Relaxed structures: amorphous Fe82P10Co8

A learned potential made each cell by melting and quenching, and DFT then relaxed it at 0 K.

A cell of the glass, with its volume free (8 Co, 82 Fe and 10 P atoms), relaxed in r2SCAN:
100
Lattice="10.6145 0 0 0 10.6145 0 0 0 10.6145" pbc="T T T"
Fe 2.033 2.036 0.096
Fe 3.395 4.178 0.092
Fe 4.188 6.738 0.241
Fe 1.71 5.911 0.505
Fe 3.542 0.278 0.843
Co 9.125 3.221 0.85
Fe 10.02 5.531 0.876
Fe 7.877 1.276 0.96
P 0.267 7.743 0.98
P 5.564 1.474 1.15
Fe 1.263 10.095 1.17
Fe 7.711 5.05 1.393
Fe 0.988 3.641 1.491
Fe 6.552 7.099 1.524
Fe 7.255 9.418 1.545
Fe 2.546 7.947 1.606
Fe 4.867 9.038 1.593
Co 9.572 9.8 1.623
Fe 5.348 4.798 1.803
Fe 3.816 2.835 1.926
Fe 8.91 7.159 2.245
Fe 9.949 1.757 2.544
Fe 3.021 5.187 2.469
P 4.544 6.907 2.495
Fe 2.026 1.442 2.593
Fe 6.748 2.956 2.803
Fe 0.787 5.964 2.932
Co 4.636 0.814 3.086
Fe 9.459 4.329 3.091
Fe 2.798 9.849 3.218
Fe 7.883 0.724 3.296
Fe 0.52 8.416 3.27
P 6.205 9.876 3.647
Fe 1.606 3.514 3.728
Fe 7.227 5.548 3.817
Fe 8.551 9.031 3.773
Fe 0.453 0.023 3.922
Fe 2.952 7.462 3.971
Fe 5.98 7.683 4.226
Fe 4.748 5.479 4.348
Fe 4.016 3.132 4.392
Fe 9.437 6.7 4.421
Fe 8.288 2.929 4.748
P 0.055 2.259 4.796
Fe 5.93 1.338 4.987
Co 2.419 5.265 5.044
P 0.941 6.961 5.103
Fe 3.171 0.867 5.209
Fe 4.553 9.503 5.215
Fe 10.561 4.608 5.275
Fe 9.137 0.688 5.368
Fe 1.94 9.125 5.404
Fe 6.116 3.751 5.454
Fe 9.959 9.026 5.712
Fe 7.809 7.574 5.848
Co 8.269 5.064 5.925
Fe 7.265 9.943 5.856
Co 4.034 7.308 6.048
Fe 1.998 2.868 6.119
Fe 6.065 6.027 6.355
Fe 0.915 0.505 6.464
Fe 9.622 2.734 6.844
Fe 3.856 4.855 6.771
Fe 10.035 6.753 6.822
Fe 4.66 2.531 6.939
Fe 7.284 1.706 6.967
Fe 2.039 7.026 7.193
Fe 5.915 8.471 7.246
Fe 5.144 0.234 7.401
Fe 1.126 4.738 7.367
Fe 3.193 9.327 7.457
P 2.917 1.103 7.557
Co 0.67 8.891 7.682
P 9.457 4.766 7.822
Fe 7.006 3.971 7.876
Fe 9.648 0.197 7.985
Fe 8.752 8.536 8.033
Fe 7.743 6.445 8.179
P 7.23 10.295 8.169
Fe 0.675 1.994 8.383
Fe 4.434 7.037 8.399
Fe 2.71 3.212 8.507
P 4.848 4.04 8.809
Fe 2.663 5.594 8.993
Fe 8.575 2.266 9.197
Fe 0.05 6.57 9.153
Fe 1.784 10.594 9.245
Fe 4.377 1.732 9.546
Co 2.104 7.961 9.582
Fe 0.478 3.994 9.748
Fe 4.078 9.219 9.75
Fe 8.503 4.777 9.797
Fe 6.335 8.208 9.852
Fe 10.497 9.161 9.857
Fe 6.198 5.7 10.007
Fe 6.03 0.063 10.086
Fe 8.381 10.093 10.081
Fe 8.517 7.363 10.459
Fe 10.331 1.143 10.585
Fe 6.396 3.295 10.595

A cell of the glass, with its volume free (8 Co, 82 Fe and 10 P atoms), relaxed in r2SCAN:
100
Lattice="10.6237 0 0 0 10.6237 0 0 0 10.6237" pbc="T T T"
Fe 10.468 0.324 0.119
Fe 7.713 7.202 0.152
Fe 3.883 5.587 0.365
Fe 6.211 2.762 0.475
Fe 10.617 8.303 0.505
Co 3.725 2.817 0.813
Fe 1.368 6.053 0.935
Fe 6.584 0.464 0.965
Fe 1.939 9.987 0.992
Fe 4.084 0.567 1.316
Fe 7.91 5.052 1.576
Co 5.804 6.618 1.636
P 9.828 1.735 1.67
Fe 4.212 8.668 1.742
Fe 1.561 1.855 2.002
Fe 0.079 4.081 1.969
Fe 6.992 8.792 1.958
Fe 9.934 6.555 2.078
Fe 7.917 2.742 2.289
Fe 2.558 4.271 2.29
Fe 5.118 4.266 2.272
P 3.365 6.477 2.402
Fe 1.485 8.115 2.444
Fe 0.218 10.485 2.706
Fe 8.218 0.18 2.792
Fe 5.736 1.883 2.782
P 9.395 8.74 3.012
Fe 7.849 6.863 3.124
Fe 2.862 10.329 3.272
Fe 5.587 10.066 3.371
Fe 3.472 2.342 3.454
Fe 1.334 5.947 3.606
Fe 9.361 4.819 3.723
Fe 6.727 4.886 3.828
Fe 9.909 1.99 3.88
Fe 5.56 7.144 3.956
Fe 3.248 7.932 4.146
Fe 1.278 3.506 4.318
Fe 3.696 5.03 4.505
P 8.005 3.175 4.572
Fe 7.441 8.767 4.568
Fe 0.927 9.111 4.642
Fe 1.528 1.049 4.751
Fe 7.039 1.112 4.776
Fe 9.885 7.331 4.787
Fe 5.391 3.113 4.88
Fe 4.418 0.612 5.178
Fe 9.362 10.13 5.276
P 0.159 5.324 5.442
P 5.093 8.952 5.409
P 5.743 5.53 5.744
Fe 8.123 5.848 5.699
Fe 3.295 2.649 5.897
Fe 1.717 7.057 5.917
Co 9.639 3.59 6.016
Fe 2.894 9.47 5.974
P 10.075 1.475 6.103
Fe 7.049 3.735 6.531
Fe 2.198 4.796 6.469
Fe 4.025 6.947 6.598
Fe 6.999 10.145 6.582
Fe 6.339 7.535 6.684
Fe 8.572 8.118 6.745
Co 1.229 2.536 6.799
Fe 0.92 10.594 6.919
Fe 5.454 1.713 7.113
Fe 0.236 8.439 7.092
Fe 8.14 1.614 7.295
Fe 4.639 4.332 7.261
Fe 9.975 6.108 7.397
Fe 3.008 0.655 7.722
Fe 4.896 9.554 7.759
Co 2.681 8.312 8.038
Fe 8.929 3.854 8.212
Fe 9.174 10.195 8.169
Fe 2.875 2.976 8.391
Fe 0.715 4.315 8.403
Fe 7.604 6.095 8.375
Fe 0.126 1.589 8.612
Fe 3.047 5.699 8.671
Co 7.159 8.601 8.665
Co 6.574 3.158 8.758
Fe 6.74 0.345 8.947
Fe 1.001 6.853 9.032
Fe 5.095 7.274 9.137
Fe 9.424 7.863 9.084
Fe 1.054 9.589 9.223
Fe 4.659 1.326 9.56
P 4.562 3.865 9.59
Fe 3.574 9.803 9.804
Fe 8.413 1.577 10.024
Fe 2.121 1.32 10.143
Fe 9.812 5.599 10.207
P 8.104 3.925 10.286
Fe 6.194 5.286 10.283
Fe 10.32 3.039 10.449
Fe 1.857 3.958 10.501
Co 5.7 9.181 10.515
Fe 2.652 7.779 10.579
Fe 8.362 9.655 10.554

A cell of the glass, with its volume free (8 Co, 82 Fe and 10 P atoms), relaxed in r2SCAN:
100
Lattice="10.6102 0 0 0 10.6102 0 0 0 10.6102" pbc="T T T"
Fe 0.996 4.24 0.115
Fe 5.513 6.956 0.121
Fe 3.298 2.541 0.296
Fe 3.502 5.561 0.609
Fe 8.744 4.327 0.688
Fe 1.108 1.941 0.791
P 5.439 2.326 1.036
Fe 8.164 6.973 1.013
Fe 4.219 0.266 1.112
Fe 6.807 0.552 1.149
P 6.613 5.064 1.223
Fe 6.475 8.816 1.245
Fe 10.389 5.939 1.331
Fe 0.459 8.242 1.448
Fe 3.64 8.361 1.394
Fe 8.887 9.387 1.352
Fe 9.141 1.32 1.499
Fe 1.645 10.333 1.752
P 1.925 6.577 1.884
Fe 2.179 4.148 2.201
Co 4.7 4.085 2.223
Fe 10.189 3.593 2.423
Fe 7.486 2.963 2.708
Fe 5.755 6.578 2.741
Fe 2.766 1.89 2.802
P 0.443 1.435 2.851
Fe 8.306 5.472 2.898
P 5.448 9.758 2.889
Fe 5.175 1.441 3.089
Fe 9.434 7.657 3.176
Fe 7.53 0.315 3.437
Fe 3.44 6.015 3.45
Fe 9.946 10.047 3.535
Fe 3.391 10.291 3.492
Fe 7.19 8.4 3.576
Fe 1.639 8.495 3.614
Fe 0.648 5.659 3.658
Fe 9.269 1.968 4.255
Fe 3.997 3.373 4.286
Fe 6.177 4.588 4.293
Fe 4.344 8.113 4.255
Fe 1.11 3.172 4.394
Fe 1.452 0.659 4.708
Fe 9.276 4.358 4.732
Co 6.222 2.263 4.838
Fe 7.624 6.438 5.028
Fe 5.613 10.308 5.17
P 2.692 4.86 5.311
Fe 9.975 7.006 5.354
Fe 2.054 7.127 5.54
Fe 8.463 9.038 5.541
Fe 3.661 1.321 5.62
Fe 4.721 6.029 5.643
Fe 2.943 9.51 5.732
P 10.094 0.279 5.808
Co 0.542 8.983 5.825
Fe 7.905 0.775 5.875
Fe 0.622 5.024 6.044
Fe 6.158 8.102 6.002
Fe 7.609 3.304 6.304
Fe 10.13 2.72 6.675
Fe 2.088 3.01 6.713
Co 4.472 3.83 6.691
Co 9.095 5.331 6.937
Fe 5.748 1.421 6.973
Fe 6.664 5.466 7.047
P 3.903 7.773 7.022
Fe 1.657 0.467 7.291
Fe 2.53 5.846 7.508
Fe 8.275 7.473 7.528
Fe 0.208 6.967 7.632
Fe 6.948 9.879 7.746
Fe 4.32 10.06 7.676
Fe 9.561 9.544 7.771
Fe 1.809 8.691 7.989
Fe 7.905 1.603 8.155
Fe 3.716 1.924 8.238
Fe 6.055 3.432 8.349
Fe 5.895 7.62 8.301
P 10.126 1.052 8.362
Fe 0.491 4.395 8.358
Fe 8.487 3.908 8.577
Fe 4.66 5.634 8.599
Co 1.445 2.193 9.038
Fe 2.916 4.111 9.102
Fe 3.632 7.829 9.407
Co 5.605 1.16 9.462
Fe 7.106 5.595 9.547
Fe 9.551 5.934 9.568
Fe 2.882 0.091 9.709
Fe 7.67 8.332 9.74
Fe 1.552 6.44 9.782
Fe 10.118 8.246 9.78
Fe 8.359 0.081 9.918
Fe 5.36 9.492 9.9
Fe 9.838 2.563 9.988
Fe 0.3 10.539 10.144
Fe 7.376 2.59 10.422
Co 5.171 4.094 10.358
P 1.786 8.804 10.356

A cell of the glass, with its volume free (8 Co, 82 Fe and 10 P atoms), relaxed in r2SCAN:
100
Lattice="10.6162 0 0 0 10.6162 0 0 0 10.6162" pbc="T T T"
Fe 2.225 7.146 0.179
Fe 6.448 4.319 0.302
Fe 10.119 1.219 0.381
Fe 8.157 2.644 0.436
Fe 3.924 2.882 0.438
Fe 1.881 4.319 0.593
Fe 1.242 9.95 0.603
Fe 3.531 0.454 0.674
Co 4.339 5.256 0.854
Fe 0.114 5.789 1.148
Fe 9.386 9.579 1.065
P 8.636 4.835 1.161
Fe 8.657 7.159 1.247
Fe 6.807 8.819 1.249
Fe 6.15 1.406 1.536
Fe 1.702 1.887 1.61
Fe 4.641 7.335 1.756
P 2.757 8.661 1.792
Fe 10.177 3.007 2.151
Fe 6.677 6.086 2.2
Fe 0.487 8.114 2.209
Fe 4.761 9.767 2.242
Fe 8.424 0.938 2.293
Fe 5.464 3.596 2.403
Fe 2.409 6.274 2.407
Co 3.169 3.871 2.631
Fe 0.035 0.299 2.825
Fe 7.912 3.486 2.849
Fe 4.029 1.544 2.868
P 1.065 4.554 2.969
Fe 8.773 8.575 3.219
Fe 2.37 10.39 3.268
Fe 6.805 10.35 3.541
Fe 4.554 5.77 3.644
Fe 8.774 5.936 3.589
Fe 5.812 8.017 3.74
Fe 1.507 2.474 3.919
Fe 3.005 7.986 3.995
P 6.455 4.708 4.137
Fe 6.596 2.103 4.336
Co 0.476 6.476 4.258
Fe 9.372 1.99 4.512
Fe 0.679 8.879 4.475
Fe 4.407 3.158 4.641
Fe 10.199 4.21 4.729
Fe 4.701 10.056 4.693
Fe 2.656 5.138 4.899
Fe 9.134 10.218 4.948
P 2.999 1.179 5.082
Fe 0.828 0.535 5.162
Co 6.825 6.625 5.392
P 7.287 8.844 5.354
Fe 7.911 4.234 5.618
Fe 9.388 7.816 5.569
Fe 4.22 7.166 5.82
Fe 6.928 0.423 6.059
Fe 5.263 4.811 6.188
Fe 2.811 9.457 6.215
Fe 0.841 2.668 6.281
Fe 1.566 7.329 6.399
P 8.044 2.326 6.483
Fe 0.957 5.006 6.619
Fe 4.496 0.859 6.662
Fe 3.228 3.173 6.686
Fe 9.299 5.778 6.666
Fe 0.249 9.506 6.781
Fe 9.732 0.968 6.882
Fe 5.471 9.009 6.866
Fe 5.915 2.691 7.208
Fe 3.181 5.487 7.364
Fe 1.906 0.811 7.505
Fe 8.29 9.581 7.539
Fe 9.689 3.756 7.716
Fe 7.591 7.174 7.663
Co 5.447 6.429 7.858
Fe 10.049 7.691 8.023
Co 6.124 0.382 8.297
Fe 7.254 4.465 8.335
Fe 3.534 7.695 8.268
Fe 3.812 10.13 8.647
P 0.119 1.918 8.657
Fe 1.939 3.561 8.745
Fe 8.372 1.853 8.754
Fe 3.937 1.956 8.758
Co 4.852 4.259 8.837
Fe 1.61 8.948 8.777
Fe 0.87 5.893 8.912
Co 6.077 8.728 9.109
Fe 10.124 10.166 9.175
Fe 8.996 5.882 9.533
P 3.137 5.488 9.601
Fe 8.328 8.348 9.747
Fe 6.094 2.219 9.783
Fe 1.844 1.324 9.904
Fe 10.273 3.657 10.193
Fe 6.374 6.654 10.178
Fe 7.797 0.105 10.258
Fe 10.594 7.836 10.369
Fe 4.126 8.663 10.513
P 5.538 10.494 10.486
